Relaxed crystal structures

Gd7CoSc8O16 (R-3m), relaxed in r2SCAN:
{"group": "R-3m", "cell": {"a": 7.159, "c": 36.672}, "sites": [["Gd", "3a", 0, 0, 0], ["Gd", "9d", 0.5, 0, 0.5], ["Gd", "9e", 0.5, 0, 0], ["Co", "3b", 0, 0, 0.5], ["Sc", "6c", 0, 0, 0.2498], ["Sc", "18h", 0.1632, 0.8368, 0.582], ["O", "6c", 0, 0, 0.1956], ["O", "6c", 0, 0, 0.3045], ["O", "18h", 0.162, 0.838, 0.5284], ["O", "18h", 0.1665, 0.8335, 0.0292]]}

Gd7Sc8OsO16 (R3m), relaxed in r2SCAN:
{"group": "R3m", "cell": {"a": 7.178, "c": 36.193}, "sites": [["Gd", "3a", 0, 0, 0], ["Gd", "9b", 0.1663, 0.8337, 0.337], ["Gd", "9b", 0.1668, 0.8332, 0.8347], ["Sc", "3a", 0, 0, 0.252], ["Sc", "3a", 0, 0, 0.753], ["Sc", "9b", 0.1584, 0.8416, 0.5838], ["Sc", "9b", 0.1717, 0.8283, 0.0882], ["Os", "3a", 0, 0, 0.5095], ["O", "3a", 0, 0, 0.1964], ["O", "3a", 0, 0, 0.3076], ["O", "3a", 0, 0, 0.698], ["O", "3a", 0, 0, 0.8074], ["O", "9b", 0.1621, 0.8379, 0.0322], ["O", "9b", 0.1633, 0.8367, 0.6397], ["O", "9b", 0.1666, 0.8334, 0.5294], ["O", "9b", 0.1905, 0.8095, 0.1433]]}

Gd7Sc8RhO16 (C2/m), relaxed in r2SCAN:
{"group": "C2/m", "cell": {"a": 12.507, "b": 7.133, "c": 12.903, "beta": 108.33}, "sites": [["Gd", "2a", 0, 0, 0], ["Gd", "2b", 0, 0.5, 0], ["Gd", "2c", 0, 0, 0.5], ["Gd", "4e", 0.25, 0.25, 0], ["Gd", "4f", 0.25, 0.25, 0.5], ["Sc", "4i", 0.2504, 0, 0.2496], ["Sc", "4i", 0.2505, 0, 0.7502], ["Sc", "8j", 0.0044, 0.2609, 0.7461], ["Rh", "2d", 0, 0.5, 0.5], ["O", "4i", 0.1925, 0, 0.0844], ["O", "4i", 0.1933, 0, 0.588], ["O", "4i", 0.2844, 0, 0.4063], ["O", "4i", 0.3058, 0, 0.9143], ["O", "8j", 0.053, 0.2649, 0.4173], ["O", "8j", 0.0545, 0.2502, 0.9115]]}

Gd7CoSc8O16 (R-3m), relaxed in HSE06:
{"group": "R-3m", "cell": {"a": 7.181, "c": 36.503}, "sites": [["Gd", "3a", 0, 0, 0], ["Gd", "9d", 0.5, 0, 0.5], ["Gd", "9e", 0.5, 0, 0], ["Co", "3b", 0, 0, 0.5], ["Sc", "6c", 0, 0, 0.25], ["Sc", "18h", 0.1635, 0.8365, 0.5822], ["O", "6c", 0, 0, 0.1957], ["O", "6c", 0, 0, 0.3046], ["O", "18h", 0.1622, 0.8378, 0.5286], ["O", "18h", 0.1664, 0.8336, 0.0292]]}

Gd7Sc8VO16 (R-3m), relaxed in r2SCAN:
{"group": "R-3m", "cell": {"a": 7.154, "c": 36.614}, "sites": [["Gd", "3a", 0, 0, 0], ["Gd", "9d", 0.5, 0, 0.5], ["Gd", "9e", 0.5, 0, 0], ["Sc", "6c", 0, 0, 0.2497], ["Sc", "18h", 0.162, 0.838, 0.5819], ["V", "3b", 0, 0, 0.5], ["O", "6c", 0, 0, 0.1952], ["O", "6c", 0, 0, 0.3045], ["O", "18h", 0.1586, 0.8414, 0.5279], ["O", "18h", 0.1661, 0.8339, 0.0293]]}

Gd7FeSc8O16 (R-3m), relaxed in r2SCAN:
{"group": "R-3m", "cell": {"a": 7.16, "c": 36.592}, "sites": [["Gd", "3a", 0, 0, 0], ["Gd", "9d", 0.5, 0, 0.5], ["Gd", "9e", 0.5, 0, 0], ["Fe", "3b", 0, 0, 0.5], ["Sc", "6c", 0, 0, 0.2498], ["Sc", "18h", 0.1639, 0.8361, 0.5819], ["O", "6c", 0, 0, 0.1953], ["O", "6c", 0, 0, 0.3046], ["O", "18h", 0.1594, 0.8406, 0.5279], ["O", "18h", 0.1665, 0.8335, 0.0293]]}

Gd7Sc8RuO16 (Pm), relaxed in r2SCAN:
{"group": "Pm", "cell": {"a": 12.498, "b": 7.196, "c": 13.047, "beta": 108.58}, "sites": [["Gd", "1a", 0, 0, 0], ["Gd", "1a", 0.0031, 0, 0.502], ["Gd", "1a", 0.5004, 0, 0.4934], ["Gd", "1b", 0.4985, 0.5, 0.9973], ["Gd", "1b", 0.5026, 0.5, 0.5017], ["Gd", "1b", 0.9987, 0.5, 0.4894], ["Gd", "2c", 0.2505, 0.2499, 0.4927], ["Gd", "2c", 0.2532, 0.2531, 0.9994], ["Gd", "2c", 0.7492, 0.2502, 0.4912], ["Gd", "2c", 0.7525, 0.2467, 0.9994], ["Sc", "1a", 0.2541, 0, 0.2462], ["Sc", "1a", 0.2556, 0, 0.7449], ["Sc", "1a", 0.7254, 0, 0.2444], ["Sc", "1a", 0.7478, 0, 0.7448], ["Sc", "1b", 0.2518, 0.5, 0.7438], ["Sc", "1b", 0.2558, 0.5, 0.247], ["Sc", "1b", 0.7406, 0.5, 0.2449], ["Sc", "1b", 0.7523, 0.5, 0.7457], ["Sc", "2c", 0.0172, 0.267, 0.2442], ["Sc", "2c", 0.4979, 0.2509, 0.2464], ["Sc", "2c", 0.4991, 0.2445, 0.7465], ["Sc", "2c", 0.999, 0.2544, 0.745], ["Ru", "1a", 0.4604, 0, 0.882], ["Ru", "1b", 0.9645, 0.5, 0.8866], ["O", "1a", 0.1967, 0, 0.0851], ["O", "1a", 0.1984, 0, 0.5799], ["O", "1a", 0.2972, 0, 0.9051], ["O", "1a", 0.306, 0, 0.4092], ["O", "1a", 0.699, 0, 0.5808], ["O", "1a", 0.7291, 0, 0.0998], ["O", "1a", 0.8038, 0, 0.9046], ["O", "1a", 0.8098, 0, 0.405], ["O", "1b", 0.1924, 0.5, 0.5788], ["O", "1b", 0.2176, 0.5, 0.0915], ["O", "1b", 0.3022, 0.5, 0.9031], ["O", "1b", 0.3102, 0.5, 0.4132], ["O", "1b", 0.6979, 0.5, 0.0857], ["O", "1b", 0.7028, 0.5, 0.5823], ["O", "1b", 0.8029, 0.5, 0.9078], ["O", "1b", 0.8053, 0.5, 0.4065], ["O", "2c", 0.0502, 0.2416, 0.4063], ["O", "2c", 0.0547, 0.2443, 0.9065], ["O", "2c", 0.4392, 0.2803, 0.0915], ["O", "2c", 0.4434, 0.2437, 0.5818], ["O", "2c", 0.5556, 0.2546, 0.4129], ["O", "2c", 0.5592, 0.2561, 0.9076], ["O", "2c", 0.9389, 0.2172, 0.0956], ["O", "2c", 0.9437, 0.257, 0.5812]]}

Gd7MnSc8O16 (R-3m), relaxed in r2SCAN:
{"group": "R-3m", "cell": {"a": 7.177, "c": 36.715}, "sites": [["Gd", "3a", 0, 0, 0], ["Gd", "9d", 0.5, 0, 0.5], ["Gd", "9e", 0.5, 0, 0], ["Mn", "3b", 0, 0, 0.5], ["Sc", "6c", 0, 0, 0.2499], ["Sc", "18h", 0.1635, 0.8365, 0.5824], ["O", "6c", 0, 0, 0.1957], ["O", "6c", 0, 0, 0.3046], ["O", "18h", 0.164, 0.836, 0.5287], ["O", "18h", 0.1665, 0.8335, 0.029]]}
